Relaxed point defects in PtSi2 (Pnnm)

Each is one defect in a periodic cell, named by the atoms that it adds and removes. Nearby atoms may have rearranged, and its site needn't be the most stable one. Unless it was free, the lattice is the bulk crystal's, which may come from another functional.

Ga in place of one Pt atom (GaPt15Si32), relaxed in r2SCAN:
48
Lattice="-5.6209 -6.0501 5.6412 5.6209 -6.0501 5.6412 5.6209 6.0501 5.6412" pbc="T T T"
Ga 0 0 0
Si -0.906 -2.272 2.787
Pt 0 0 2.753
Pt -2.789 -3.003 4.227
Pt 2.794 -3.014 4.23
Si 1.87 -0.737 4.224
Si 3.718 0.729 4.219
Pt 0 -6.05 5.641
Si 0.906 -3.764 5.641
Si -0.906 -2.269 5.641
Si 4.661 -2.261 5.641
Pt 0 0 5.641
Pt 5.621 0 5.641
Si 4.682 3.637 5.641
Si 1.868 -6.833 7.047
Si -1.868 -5.267 7.047
Si -3.647 -6.804 7.087
Si 3.647 -5.297 7.087
Pt -2.789 -3.003 7.056
Pt 2.794 -3.014 7.053
Si 1.87 -0.737 7.059
Si 3.718 0.729 7.064
Si 6.527 -3.778 8.428
Si -0.91 -8.332 8.464
Pt 0 -6.05 8.456
Si 0.91 -3.768 8.464
Si -0.906 -2.272 8.495
Si 4.711 -2.282 8.46
Pt 0 0 8.529
Pt 5.621 0 8.468
Si 6.531 2.282 8.46
Si 1.974 -0.754 9.837
Si 9.268 0.754 9.837
Si 1.903 -6.779 9.86
Si 3.751 -5.313 9.865
Pt 2.827 -3.036 9.871
Pt 8.41 -3.047 9.868
Si 7.489 -0.783 9.877
Si 3.752 0.783 9.877
Si 0.939 -9.687 11.282
Si 0.96 -3.789 11.282
Si 6.527 -3.781 11.282
Si 4.715 -2.286 11.282
Si 1.903 -6.779 12.705
Si 3.751 -5.313 12.7
Pt 2.827 -3.036 12.694
Pt 8.41 -3.047 12.697
Si 6.527 -3.778 14.136

Ga in place of one Si atom (GaPt16Si31), relaxed in r2SCAN:
48
Lattice="-5.6209 -6.0501 5.6412 5.6209 -6.0501 5.6412 5.6209 6.0501 5.6412" pbc="T T T"
Si -0.899 -2.274 2.793
Pt -2.737 -2.993 4.201
Pt 2.778 -3.03 4.222
Si 1.879 -0.744 4.221
Si 3.719 0.729 4.223
Pt 0.001 -6.051 5.641
Si 0.909 -3.771 5.641
Si -0.902 -2.277 5.641
Si 4.621 -2.26 5.641
Pt 0.006 0.006 5.641
Pt 5.62 -0.005 5.641
Si 4.692 3.705 5.641
Pt 5.568 5.974 5.641
Si -3.72 -6.776 7.033
Si -1.883 -5.289 7.048
Si 1.882 -6.801 7.059
Si 3.711 -5.316 7.053
Pt -2.737 -2.993 7.081
Pt 2.778 -3.03 7.061
Si 1.879 -0.744 7.061
Si 3.719 0.729 7.059
Pt 5.626 -6.04 8.436
Si 6.555 -3.758 8.428
Si 4.704 -2.289 8.446
Pt 5.62 -0.006 8.448
Si 6.536 2.276 8.432
Si -0.917 -8.339 8.477
Pt -0.001 -6.056 8.476
Si 0.915 -3.774 8.491
Si -0.899 -2.274 8.489
Si 1.906 -6.79 9.874
Si 3.738 -5.303 9.87
Pt 2.825 -3.018 9.875
Pt 8.416 -3.037 9.878
Si 7.503 -0.751 9.864
Si 1.901 -0.726 9.891
Si 9.332 0.734 9.871
Si 3.738 0.761 9.876
Ga 0.898 -9.787 11.282
Si 0.935 -3.773 11.282
Si 6.533 -3.769 11.282
Si 4.708 -2.277 11.282
Si 1.906 -6.79 12.691
Si 3.738 -5.303 12.694
Pt 2.825 -3.018 12.689
Pt 8.416 -3.037 12.687
Pt 5.626 -6.04 14.129
Si 6.555 -3.758 14.136

Hg in place of one Pt atom (HgPt15Si32), relaxed in r2SCAN:
48
Lattice="-5.6209 -6.0501 5.6412 5.6209 -6.0501 5.6412 5.6209 6.0501 5.6412" pbc="T T T"
Si -0.904 -2.266 2.806
Pt 0.004 0.004 2.845
Pt -2.786 -3.001 4.226
Pt 2.801 -3.019 4.229
Si 1.892 -0.738 4.244
Si 3.729 0.733 4.222
Pt 2.796 3.007 4.227
Hg -5.613 -6.05 5.643
Pt 0.006 -6.048 5.643
Si 0.916 -3.763 5.643
Si -0.901 -2.272 5.643
Si 4.661 -2.258 5.643
Pt 0.006 0.003 5.643
Si 4.682 3.602 5.643
Si 1.892 -0.738 7.042
Si 1.877 -6.826 7.053
Si -1.866 -5.268 7.051
Pt -2.785 -3.001 7.06
Pt 2.801 -3.019 7.057
Si 3.729 0.733 7.063
Pt 2.796 3.007 7.059
Si -3.633 -6.8 7.165
Si 3.645 -5.294 7.16
Si 6.534 -3.776 8.447
Pt 0.004 0.004 8.442
Si -0.902 -8.329 8.471
Pt 0.004 -6.046 8.461
Si 0.912 -3.764 8.471
Si -0.904 -2.267 8.481
Si 4.719 -2.279 8.457
Pt 5.625 0.004 8.466
Si 6.532 2.286 8.457
Si 1.988 -0.75 9.762
Si 9.265 0.757 9.766
Si 1.902 -6.777 9.862
Si 3.739 -5.306 9.885
Pt 2.83 -3.025 9.87
Si 7.497 -0.776 9.874
Si 3.755 0.782 9.875
Si 0.951 -9.65 11.285
Pt 0.007 -6.048 11.284
Si 0.972 -3.79 11.285
Si 6.532 -3.773 11.285
Si 4.715 -2.282 11.285
Si 1.902 -6.777 12.706
Si 3.739 -5.306 12.683
Pt 2.831 -3.025 12.699
Si 6.534 -3.776 14.122

Hg in place of one Si atom (HgPt16Si31), relaxed in r2SCAN:
48
Lattice="-5.6209 -6.0501 5.6412 5.6209 -6.0501 5.6412 5.6209 6.0501 5.6412" pbc="T T T"
Si -0.858 -2.27 2.747
Pt 0.025 0.004 2.765
Pt -2.634 -2.954 4.145
Pt 2.757 -3.043 4.209
Si 1.877 -0.749 4.209
Si 3.713 0.726 4.199
Pt 0.009 -6.053 5.643
Si 0.913 -3.783 5.643
Si -0.881 -2.277 5.643
Si 4.439 -2.083 5.644
Pt 0.023 0.002 5.643
Pt 5.612 0.03 5.643
Si 4.68 3.668 5.643
Pt 5.506 5.895 5.642
Si -3.698 -6.772 7.021
Si -1.86 -5.265 7.047
Si 1.874 -6.824 7.069
Si 3.692 -5.337 7.073
Pt -2.634 -2.954 7.141
Pt 2.757 -3.043 7.077
Si 1.877 -0.749 7.076
Si 3.713 0.726 7.087
Si 6.56 -3.768 8.417
Pt 5.635 -0.016 8.438
Si 6.549 2.252 8.405
Si -0.908 -8.341 8.469
Pt 0.014 -6.066 8.489
Si 0.928 -3.798 8.523
Si -0.859 -2.27 8.54
Si 4.713 -2.291 8.46
Pt 0.025 0.004 8.521
Si 1.939 -6.774 9.879
Si 3.767 -5.294 9.871
Pt 8.402 -3.054 9.89
Pt 2.849 -3.013 9.881
Si 7.495 -0.773 9.857
Si 1.922 -0.722 9.905
Si 9.313 0.713 9.854
Si 3.761 0.785 9.879
Hg 0.793 -9.666 11.285
Si 0.956 -3.764 11.285
Si 6.531 -3.776 11.284
Si 4.723 -2.272 11.285
Si 1.938 -6.774 12.689
Si 3.767 -5.294 12.696
Pt 8.402 -3.054 12.679
Pt 2.849 -3.013 12.688
Si 6.56 -3.768 14.152

Sb in place of one Pt atom (Pt15SbSi32), relaxed in r2SCAN:
48
Lattice="-5.6209 -6.0501 5.6412 5.6209 -6.0501 5.6412 5.6209 6.0501 5.6412" pbc="T T T"
Si -0.896 -2.263 2.807
Pt 0.005 0.003 2.821
Pt -2.783 -3 4.222
Pt 2.801 -3.025 4.225
Si 3.731 0.738 4.215
Pt 2.794 3.006 4.223
Si 1.909 -0.735 4.286
Sb -5.615 -6.048 5.643
Pt 0.005 -6.047 5.643
Si 0.917 -3.769 5.643
Si -0.891 -2.273 5.643
Si 4.642 -2.244 5.644
Pt 0.005 0.003 5.643
Si 4.682 3.525 5.643
Si 1.866 -6.843 7.049
Si -1.855 -5.251 7.049
Si 1.909 -0.735 7
Pt -2.783 -3.001 7.063
Pt 2.801 -3.025 7.062
Si 3.731 0.738 7.071
Pt 2.794 3.006 7.062
Si -3.557 -6.816 7.365
Si 3.568 -5.279 7.364
Si 6.528 -3.781 8.449
Pt 5.626 0.003 8.447
Si -0.891 -8.324 8.467
Pt 0.005 -6.047 8.481
Si 0.901 -3.77 8.467
Si -0.896 -2.263 8.479
Si 4.73 -2.274 8.46
Pt 0.005 0.003 8.466
Si 6.522 2.28 8.461
Si 2.064 -0.766 9.561
Si 9.188 0.772 9.562
Si 1.9 -6.782 9.856
Si 3.722 -5.309 9.927
Pt 2.831 -3.019 9.866
Si 7.486 -0.793 9.878
Si 3.766 0.799 9.879
Si 0.95 -9.57 11.284
Pt 0.006 -6.047 11.284
Si 0.99 -3.801 11.285
Si 6.522 -3.771 11.284
Si 4.714 -2.275 11.285
Si 3.722 -5.309 12.641
Si 1.9 -6.783 12.712
Pt 2.83 -3.019 12.704
Si 6.527 -3.781 14.12

Sb in place of one Si atom (Pt16SbSi31), relaxed in r2SCAN:
48
Lattice="-5.6209 -6.0501 5.6412 5.6209 -6.0501 5.6412 5.6209 6.0501 5.6412" pbc="T T T"
Si -0.882 -2.284 2.79
Pt 0.02 -0.013 2.817
Pt -2.721 -2.976 4.174
Pt 2.799 -3.04 4.222
Si 1.897 -0.748 4.225
Si 3.726 0.744 4.209
Pt 2.806 3.017 4.255
Pt -0.002 -6.049 5.643
Si 0.914 -3.774 5.644
Si -0.893 -2.278 5.644
Si 4.509 -2.085 5.644
Pt 0.014 -0.002 5.643
Pt 5.614 0.042 5.643
Si 4.708 3.718 5.643
Pt 5.571 5.943 5.643
Si -3.709 -6.794 7.048
Si 1.885 -6.807 7.049
Pt 2.806 3.017 7.032
Si -1.878 -5.29 7.059
Si 3.71 -5.339 7.071
Pt -2.721 -2.976 7.113
Pt 2.799 -3.04 7.064
Si 1.897 -0.748 7.061
Si 3.726 0.743 7.077
Si 6.549 2.269 8.447
Si -0.907 -8.34 8.458
Pt 0.016 -6.061 8.471
Si 0.928 -3.781 8.481
Si 6.546 -3.776 8.531
Si -0.882 -2.284 8.496
Si 4.714 -2.29 8.47
Pt 0.019 -0.012 8.469
Pt 5.637 -0.011 8.456
Si 1.923 -6.759 9.868
Si 3.755 -5.295 9.871
Pt 2.833 -3.018 9.875
Si 7.506 -0.757 9.878
Si 1.911 -0.743 9.878
Si 9.331 0.711 9.856
Si 3.743 0.76 9.867
Sb 0.825 -9.752 11.285
Si 0.945 -3.762 11.284
Si 6.531 -3.767 11.284
Si 4.712 -2.274 11.285
Si 1.923 -6.759 12.7
Si 3.754 -5.295 12.696
Pt 2.833 -3.018 12.694
Si 6.546 -3.776 14.039

In in place of one Pt atom (InPt15Si32), relaxed in r2SCAN:
48
Lattice="-5.6209 -6.0501 5.6412 5.6209 -6.0501 5.6412 5.6209 6.0501 5.6412" pbc="T T T"
In 0 0 0
Si -0.906 -2.266 2.78
Pt 0 0 2.796
Pt -2.775 -2.989 4.22
Pt 2.781 -3.023 4.223
Si 1.877 -0.742 4.243
Si 3.716 0.72 4.212
Pt 0 -6.05 5.641
Si 0.906 -3.769 5.641
Si -0.897 -2.268 5.641
Si 4.63 -2.252 5.641
Pt 0 0 5.641
Pt 5.621 0 5.641
Si 4.665 3.527 5.641
Si 1.877 -0.742 7.039
Si 1.855 -6.852 7.053
Si -1.855 -5.248 7.053
Pt -2.775 -2.989 7.062
Pt 2.781 -3.023 7.059
Si 3.716 0.72 7.07
Si -3.586 -6.806 7.217
Si 3.586 -5.294 7.217
Si 6.527 -3.784 8.421
Si 4.72 -2.282 8.442
Si 6.521 2.282 8.442
Si -0.901 -8.332 8.481
Pt 0 -6.05 8.467
Si 0.901 -3.768 8.481
Si -0.906 -2.266 8.503
Pt 0 0 8.487
Pt 5.621 0 8.457
Si 2.035 -0.756 9.707
Si 9.207 0.756 9.707
Si 1.905 -6.771 9.853
Si 3.744 -5.308 9.885
Pt 8.396 -3.061 9.861
Pt 2.84 -3.027 9.865
Si 7.476 -0.802 9.87
Si 3.766 0.802 9.87
Si 0.956 -9.577 11.282
Si 0.991 -3.799 11.282
Si 6.518 -3.782 11.282
Si 4.715 -2.282 11.282
Si 1.905 -6.771 12.711
Si 3.744 -5.308 12.68
Pt 8.396 -3.061 12.703
Pt 2.84 -3.027 12.7
Si 6.527 -3.784 14.144

In in place of one Si atom (InPt16Si31), relaxed in r2SCAN:
48
Lattice="-5.6209 -6.0501 5.6412 5.6209 -6.0501 5.6412 5.6209 6.0501 5.6412" pbc="T T T"
Si -0.874 -2.266 2.755
Pt 0.01 0.012 2.779
Pt -2.674 -2.964 4.161
Pt 2.751 -3.038 4.211
Si 1.871 -0.747 4.211
Si 3.712 0.724 4.207
Si 0.901 -3.78 5.641
Si -0.891 -2.275 5.641
Si 4.477 -2.13 5.641
Pt 0.015 0.002 5.641
Pt 5.618 0.009 5.641
Si 4.694 3.647 5.641
Pt 5.534 5.892 5.641
Si -3.71 -6.777 7.027
Si 1.874 -6.813 7.061
Si -1.873 -5.275 7.05
Si 3.696 -5.33 7.056
Pt -2.674 -2.964 7.121
Pt 2.751 -3.038 7.071
Si 1.871 -0.747 7.072
Si 3.712 0.724 7.075
Si 4.704 -2.294 8.446
Pt 5.624 -0.013 8.44
Si 6.538 2.263 8.408
Si -0.917 -8.344 8.477
Pt 0.003 -6.064 8.484
Si 0.917 -3.787 8.516
Si 6.561 -3.758 8.469
Si -0.874 -2.266 8.527
Pt 0.01 0.012 8.503
Si 1.925 -6.777 9.87
Si 3.752 -5.295 9.871
Pt 2.839 -3.015 9.877
Pt 8.41 -3.046 9.889
Si 7.495 -0.763 9.863
Si 1.911 -0.727 9.896
Si 9.317 0.72 9.868
Si 3.748 0.775 9.874
In 0.845 -9.765 11.282
Si 0.956 -3.782 11.282
Si 6.525 -3.774 11.282
Si 4.712 -2.272 11.282
Pt 5.62 -0.005 11.282
Si 1.925 -6.777 12.695
Si 3.752 -5.295 12.694
Pt 2.839 -3.015 12.687
Pt 8.41 -3.046 12.676
Si 6.561 -3.758 14.096

As in place of one Pt atom (AsPt15Si32), relaxed in r2SCAN:
48
Lattice="-5.6209 -6.0501 5.6412 5.6209 -6.0501 5.6412 5.6209 6.0501 5.6412" pbc="T T T"
As 0 0 0
Si -0.897 -2.268 2.804
Pt 0 0 2.791
Pt -2.797 -3.015 4.223
Pt 2.804 -3.025 4.224
Si 3.725 0.74 4.211
Si 1.901 -0.736 4.269
Pt 0 -6.05 5.641
Si 0.912 -3.769 5.641
Si -0.902 -2.278 5.641
Si 4.656 -2.265 5.641
Pt 0 0 5.641
Pt 5.621 0 5.641
Si 4.685 3.599 5.641
Si 1.872 -6.828 7.045
Si -1.872 -5.272 7.045
Si 1.901 -0.736 7.014
Pt -2.797 -3.015 7.059
Pt 2.804 -3.025 7.058
Si 3.725 0.74 7.071
Si -3.616 -6.816 7.292
Si 3.616 -5.284 7.292
Si 6.518 -3.783 8.446
Pt 5.621 0 8.446
Si -0.901 -8.322 8.457
Pt 0 -6.05 8.478
Si 0.901 -3.778 8.457
Si -0.897 -2.268 8.478
Si 4.72 -2.272 8.467
Pt 0 0 8.491
Si 6.522 2.272 8.467
Si 2.005 -0.766 9.632
Si 9.237 0.766 9.632
Si 1.895 -6.79 9.852
Si 3.72 -5.314 9.91
Pt 2.816 -3.026 9.865
Pt 8.417 -3.035 9.865
Si 7.493 -0.778 9.879
Si 3.749 0.778 9.879
Si 0.936 -9.649 11.282
Si 0.965 -3.785 11.282
Si 6.523 -3.772 11.282
Si 4.709 -2.281 11.282
Si 1.895 -6.79 12.713
Si 3.72 -5.314 12.655
Pt 2.816 -3.026 12.699
Pt 8.417 -3.035 12.7
Si 6.518 -3.783 14.119

As in place of one Si atom (AsPt16Si31), relaxed in r2SCAN:
48
Lattice="-5.6209 -6.0501 5.6412 5.6209 -6.0501 5.6412 5.6209 6.0501 5.6412" pbc="T T T"
Si -0.917 -2.291 2.826
Pt 0.008 -0.014 2.826
Pt 2.823 -3.035 4.232
Si 1.901 -0.747 4.232
Si 3.728 0.744 4.224
Pt 2.811 3.024 4.245
Si 0.918 -3.771 5.641
Si -0.91 -2.288 5.641
Si 4.648 -2.201 5.641
Pt 0.004 -0.005 5.641
Si 4.711 3.764 5.641
Pt 5.594 6.006 5.641
Si 1.889 -6.797 7.049
Si -1.896 -5.301 7.049
Pt 2.811 3.024 7.038
Si -3.724 -6.799 7.052
Si 3.72 -5.328 7.065
Pt 2.823 -3.035 7.05
Si 1.901 -0.747 7.05
Si 3.728 0.744 7.058
Si -0.911 -8.335 8.451
Pt 0.001 -6.052 8.46
Si 0.919 -3.77 8.453
Si 6.535 -3.78 8.506
Si -0.917 -2.291 8.456
Si 4.71 -2.285 8.473
Pt 0.008 -0.014 8.457
Pt 5.622 -0.002 8.464
Si 6.54 2.28 8.47
Pt 2.827 -9.054 9.847
Si 1.903 -6.774 9.863
Si 3.736 -5.305 9.87
Pt 2.814 -3.024 9.868
Si 1.897 -0.749 9.871
Si 7.509 -0.747 9.875
Si 3.725 0.749 9.874
Si 9.341 0.722 9.858
As 0.854 -9.78 11.282
Pt 0.002 -6.037 11.282
Si 0.925 -3.766 11.282
Si 6.533 -3.766 11.282
Si 4.702 -2.283 11.282
Pt 5.619 -0.003 11.282
Pt 2.827 -9.054 12.717
Si 1.903 -6.774 12.702
Si 3.736 -5.305 12.695
Pt 2.814 -3.024 12.697
Si 6.535 -3.78 14.059

Ag in place of one Pt atom (AgPt15Si32), relaxed in r2SCAN:
48
Lattice="-5.6209 -6.0501 5.6412 5.6209 -6.0501 5.6412 5.6209 6.0501 5.6412" pbc="T T T"
Ag 0 0 0
Si -0.909 -2.269 2.788
Pt 0 0 2.814
Pt -2.786 -3.003 4.225
Pt 2.794 -3.021 4.229
Si 1.877 -0.741 4.22
Si 3.721 0.728 4.22
Pt 0 -6.05 5.641
Si 0.911 -3.766 5.641
Si -0.906 -2.274 5.641
Si 4.669 -2.275 5.641
Pt 0 0 5.641
Pt 5.621 0 5.641
Si 4.673 3.652 5.641
Si -3.675 -6.791 7.069
Si 1.876 -6.816 7.051
Si -1.876 -5.284 7.051
Si 3.675 -5.309 7.069
Pt -2.786 -3.003 7.057
Pt 2.794 -3.021 7.054
Si 1.877 -0.741 7.062
Si 3.721 0.728 7.062
Si 6.53 -3.781 8.43
Si -0.912 -8.334 8.471
Pt 0 -6.05 8.464
Si 0.912 -3.766 8.471
Si -0.909 -2.269 8.494
Si 4.709 -2.284 8.452
Pt 0 0 8.468
Pt 5.621 0 8.46
Si 6.533 2.284 8.452
Si 1.9 -6.778 9.862
Si 3.744 -5.309 9.861
Pt 2.827 -3.029 9.87
Pt 8.407 -3.047 9.867
Si 7.497 -0.766 9.872
Si 1.946 -0.741 9.855
Si 9.296 0.741 9.855
Si 3.745 0.766 9.872
Si 0.948 -9.702 11.282
Si 0.952 -3.775 11.282
Si 6.527 -3.776 11.282
Si 4.709 -2.284 11.282
Si 1.9 -6.778 12.703
Si 3.744 -5.309 12.704
Pt 2.827 -3.029 12.695
Pt 8.407 -3.047 12.698
Si 6.53 -3.781 14.135

Ag in place of one Si atom (AgPt16Si31), relaxed in r2SCAN:
48
Lattice="-5.6209 -6.0501 5.6412 5.6209 -6.0501 5.6412 5.6209 6.0501 5.6412" pbc="T T T"
Si -0.887 -2.307 2.84
Pt 0.028 -0.034 2.771
Si 3.754 0.771 4.119
Pt 2.829 -3.096 4.193
Pt -2.725 -3.02 4.201
Si 1.923 -0.74 4.209
Pt 2.805 3.002 4.23
Si 0.948 -3.811 5.641
Si -0.875 -2.323 5.641
Si 3.924 -1.548 5.641
Pt 0.064 -0.037 5.641
Si 4.678 3.72 5.641
Pt 5.575 5.931 5.641
Si -3.685 -6.817 7.042
Si -1.872 -5.308 7.014
Si 1.903 -6.831 7.065
Si 3.737 -5.364 7.071
Pt 2.829 -3.096 7.089
Pt -2.725 -3.02 7.081
Si 1.923 -0.74 7.073
Pt 2.805 3.002 7.052
Si 3.754 0.771 7.164
Si 6.567 -3.81 8.348
Si -0.887 -2.307 8.443
Si -0.868 -8.376 8.461
Pt 0.039 -6.084 8.467
Si 0.941 -3.809 8.466
Si 4.753 -2.326 8.463
Pt 0.028 -0.034 8.511
Pt 5.659 -0.034 8.456
Si 6.562 2.241 8.457
Si 1.919 -6.819 9.894
Si 3.769 -5.347 9.894
Pt 2.852 -3.052 9.881
Si 1.936 -0.767 9.882
Si 7.524 -0.781 9.859
Si 3.749 0.742 9.909
Si 9.357 0.686 9.853
Ag 0.411 -9.305 11.282
Pt 0.008 -5.958 11.282
Si 6.563 -3.802 11.282
Si 0.961 -3.732 11.282
Si 4.737 -2.316 11.282
Pt 5.644 -0.036 11.282
Si 1.919 -6.819 12.671
Si 3.769 -5.347 12.671
Pt 2.852 -3.052 12.684
Si 6.567 -3.81 14.217

Al in place of one Pt atom (AlPt15Si32), relaxed in r2SCAN:
48
Lattice="-5.6209 -6.0501 5.6412 5.6209 -6.0501 5.6412 5.6209 6.0501 5.6412" pbc="T T T"
Pt 0.006 0.002 2.669
Si -0.901 -2.267 2.751
Pt -2.761 -2.979 4.226
Pt 2.775 -3.007 4.23
Si 1.847 -0.734 4.201
Si 3.711 0.718 4.216
Al -5.616 -6.047 5.643
Pt 0.005 -6.047 5.643
Si 0.904 -3.762 5.643
Si -0.892 -2.255 5.643
Si 4.658 -2.264 5.643
Pt 0.005 0.003 5.644
Si 4.673 3.616 5.643
Si -3.608 -6.798 7.032
Si 3.618 -5.296 7.032
Si 1.858 -6.845 7.053
Si -1.848 -5.25 7.053
Pt -2.761 -2.979 7.06
Pt 2.775 -3.007 7.056
Si 1.847 -0.734 7.085
Si 3.711 0.718 7.07
Si 6.533 -3.778 8.392
Si 4.717 -2.282 8.44
Si 6.536 2.287 8.44
Si -0.904 -8.332 8.488
Pt 0.006 -6.048 8.466
Si 0.915 -3.763 8.488
Si -0.902 -2.267 8.535
Pt 5.627 0.002 8.461
Pt 0.006 0.002 8.618
Si 3.784 -5.31 9.842
Si 1.92 -6.762 9.859
Pt 8.392 -3.064 9.867
Pt 2.856 -3.037 9.871
Si 7.479 -0.795 9.873
Si 2.013 -0.748 9.895
Si 3.773 0.801 9.873
Si 9.239 0.755 9.894
Si 0.959 -9.661 11.284
Pt 0.004 -6.047 11.284
Si 0.974 -3.78 11.284
Si 6.523 -3.788 11.285
Si 4.727 -2.282 11.284
Si 1.92 -6.762 12.71
Si 3.784 -5.31 12.726
Pt 8.392 -3.065 12.702
Pt 2.856 -3.037 12.698
Si 6.533 -3.778 14.177

Al in place of one Si atom (AlPt16Si31), relaxed in r2SCAN:
48
Lattice="-5.6209 -6.0501 5.6412 5.6209 -6.0501 5.6412 5.6209 6.0501 5.6412" pbc="T T T"
Si -0.897 -2.268 2.789
Pt -2.745 -2.997 4.207
Pt 2.772 -3.025 4.223
Si 1.876 -0.74 4.222
Si 3.717 0.729 4.227
Pt -0.002 -6.05 5.641
Si 0.904 -3.769 5.641
Si -0.904 -2.274 5.641
Si 4.643 -2.291 5.641
Pt 5.62 -0.009 5.641
Si 4.691 3.688 5.641
Pt 5.581 5.977 5.641
Si -3.72 -6.777 7.041
Si 3.713 -5.31 7.046
Si 1.883 -6.796 7.058
Si -1.883 -5.291 7.051
Pt -2.745 -2.997 7.076
Pt 2.772 -3.025 7.059
Si 1.876 -0.74 7.061
Si 3.717 0.729 7.056
Pt 5.621 -6.033 8.434
Si 6.55 -3.748 8.427
Si 4.699 -2.285 8.439
Pt 5.619 -0.003 8.447
Si 6.536 2.279 8.433
Si -0.922 -8.335 8.484
Pt -0.002 -6.053 8.477
Si 0.915 -3.771 8.491
Si -0.897 -2.268 8.493
Si 1.903 -6.792 9.875
Si 3.734 -5.302 9.871
Pt 2.824 -3.017 9.875
Pt 8.415 -3.035 9.874
Si 1.901 -0.727 9.883
Si 7.504 -0.746 9.866
Si 9.334 0.74 9.877
Si 3.738 0.759 9.873
Al 0.954 -9.842 11.282
Pt 5.624 -6.041 11.282
Si 0.938 -3.777 11.282
Si 6.533 -3.768 11.282
Si 4.707 -2.276 11.282
Si 1.903 -6.792 12.689
Si 3.734 -5.302 12.694
Pt 2.824 -3.017 12.69
Pt 8.415 -3.035 12.691
Pt 5.621 -6.033 14.13
Si 6.55 -3.748 14.138

Ir in place of one Pt atom (IrPt15Si32), relaxed in r2SCAN:
48
Lattice="-5.6209 -6.0501 5.6412 5.6209 -6.0501 5.6412 5.6209 6.0501 5.6412" pbc="T T T"
Si -0.915 -2.285 2.821
Pt 0.005 0.003 2.821
Pt -2.808 -3.026 4.233
Pt 2.817 -3.022 4.233
Si 1.901 -0.737 4.234
Si 3.733 0.745 4.24
Pt 2.818 3.031 4.233
Ir -5.616 -6.047 5.643
Pt 0.005 -6.047 5.644
Si 0.923 -3.764 5.643
Si -0.914 -2.286 5.642
Si 4.719 -2.288 5.643
Pt 0.005 0.003 5.643
Si 4.717 3.806 5.642
Si -3.747 -6.783 7.026
Si 3.758 -5.311 7.026
Si 3.733 0.746 7.047
Si 1.901 -6.779 7.061
Si -1.89 -5.315 7.061
Pt -2.808 -3.026 7.053
Pt 2.817 -3.022 7.053
Si 1.901 -0.737 7.053
Pt 2.818 3.032 7.052
Si -0.913 -8.334 8.464
Pt 0.005 -6.047 8.463
Si 0.924 -3.761 8.463
Si 6.546 -3.759 8.462
Si -0.915 -2.285 8.465
Si 4.708 -2.283 8.464
Pt 0.005 0.003 8.465
Pt 5.626 0.003 8.465
Si 6.545 2.289 8.463
Si 1.898 -6.79 9.88
Si 3.73 -5.307 9.875
Pt 2.814 -3.022 9.874
Si 1.874 -0.734 9.902
Si 7.522 -0.729 9.867
Si 3.73 0.735 9.867
Si 9.378 0.739 9.902
Si 0.915 -9.85 11.284
Pt 0.006 -6.047 11.284
Si 0.912 -3.757 11.284
Si 6.545 -3.757 11.284
Si 4.708 -2.28 11.284
Si 1.898 -6.79 12.689
Si 3.73 -5.307 12.694
Pt 2.815 -3.022 12.695
Si 6.546 -3.759 14.106

Ir in place of one Si atom (IrPt16Si31), relaxed in r2SCAN:
48
Lattice="-5.6209 -6.0501 5.6412 5.6209 -6.0501 5.6412 5.6209 6.0501 5.6412" pbc="T T T"
Si -0.893 -2.298 2.761
Pt 0.021 -0.021 2.767
Pt 2.802 -3.031 4.225
Pt -2.656 -2.926 4.221
Si 1.887 -0.747 4.228
Si 3.714 0.73 4.217
Pt 0.012 -6.048 5.643
Si 0.945 -3.778 5.643
Si -0.837 -2.253 5.643
Si 4.713 -2.271 5.643
Pt 5.619 0.028 5.643
Si 4.638 3.702 5.643
Pt 5.509 5.911 5.643
Si -3.701 -6.769 7.029
Si -1.872 -5.262 7.033
Si 1.867 -6.833 7.073
Si 3.693 -5.344 7.063
Pt 2.802 -3.031 7.061
Pt -2.656 -2.926 7.065
Si 1.887 -0.747 7.059
Si 3.714 0.73 7.07
Si 6.507 -3.751 8.213
Pt 5.629 -0.001 8.449
Si -0.917 -8.316 8.453
Pt 0.008 -6.051 8.479
Si 0.935 -3.777 8.475
Si -0.893 -2.298 8.525
Si 4.704 -2.266 8.474
Pt 0.021 -0.021 8.519
Si 6.555 2.272 8.452
Si 1.923 -6.75 9.879
Si 3.772 -5.288 9.861
Pt 8.37 -3.067 9.861
Pt 2.832 -3.012 9.874
Si 7.488 -0.783 9.854
Si 1.92 -0.719 9.899
Si 9.314 0.706 9.864
Si 3.748 0.788 9.895
Ir 0.812 -9.76 11.284
Pt 5.64 -6.027 11.284
Si 0.93 -3.752 11.284
Si 6.529 -3.766 11.284
Si 4.713 -2.271 11.284
Si 1.923 -6.75 12.69
Si 3.772 -5.288 12.708
Pt 8.37 -3.067 12.708
Pt 2.832 -3.012 12.695
Si 6.507 -3.751 14.356

P in place of one Pt atom (PPt15Si32), relaxed in r2SCAN:
48
Lattice="-5.6209 -6.0501 5.6412 5.6209 -6.0501 5.6412 5.6209 6.0501 5.6412" pbc="T T T"
Pt 0.007 0.003 2.706
Si -0.895 -2.288 2.807
Pt -2.805 -3.028 4.224
Pt 2.828 -3.027 4.23
Si 1.915 -0.734 4.228
Si 3.737 0.754 4.215
Pt 0.005 -6.048 5.644
Si 0.916 -3.762 5.634
Si -0.903 -2.274 5.626
Si 4.682 -2.277 5.649
Pt 0.005 0.003 5.588
Si 4.705 3.684 5.653
P 5.622 -6.045 5.864
Si 1.868 -6.837 7.045
Si -1.857 -5.259 7.045
Si 1.891 -0.727 7.008
Pt -2.794 -3.013 7.052
Pt 2.799 -3.003 7.058
Si 3.729 0.744 7.065
Pt 2.804 3.018 7.053
Si -3.583 -6.826 7.241
Si 3.592 -5.269 7.247
Si 6.527 -3.756 8.45
Si -0.892 -8.325 8.456
Pt 0.006 -6.048 8.473
Si 0.902 -3.771 8.456
Si -0.889 -2.254 8.474
Si 4.709 -2.263 8.477
Pt 0.006 0.003 8.451
Pt 5.626 0.002 8.451
Si 6.543 2.268 8.477
Si 1.919 -0.751 9.745
Si 9.332 0.758 9.74
Si 1.895 -6.798 9.857
Si 3.717 -5.309 9.87
Pt 2.803 -3.017 9.871
Pt 8.439 -3.015 9.865
Si 7.52 -0.746 9.88
Si 3.733 0.753 9.88
Si 0.927 -9.726 11.293
Pt 0.004 -6.047 11.281
Si 0.948 -3.768 11.29
Si 6.535 -3.77 11.267
Si 4.716 -2.284 11.275
Si 1.902 -6.79 12.707
Si 3.74 -5.319 12.65
Pt 2.831 -3.042 12.699
Si 6.522 -3.789 14.117
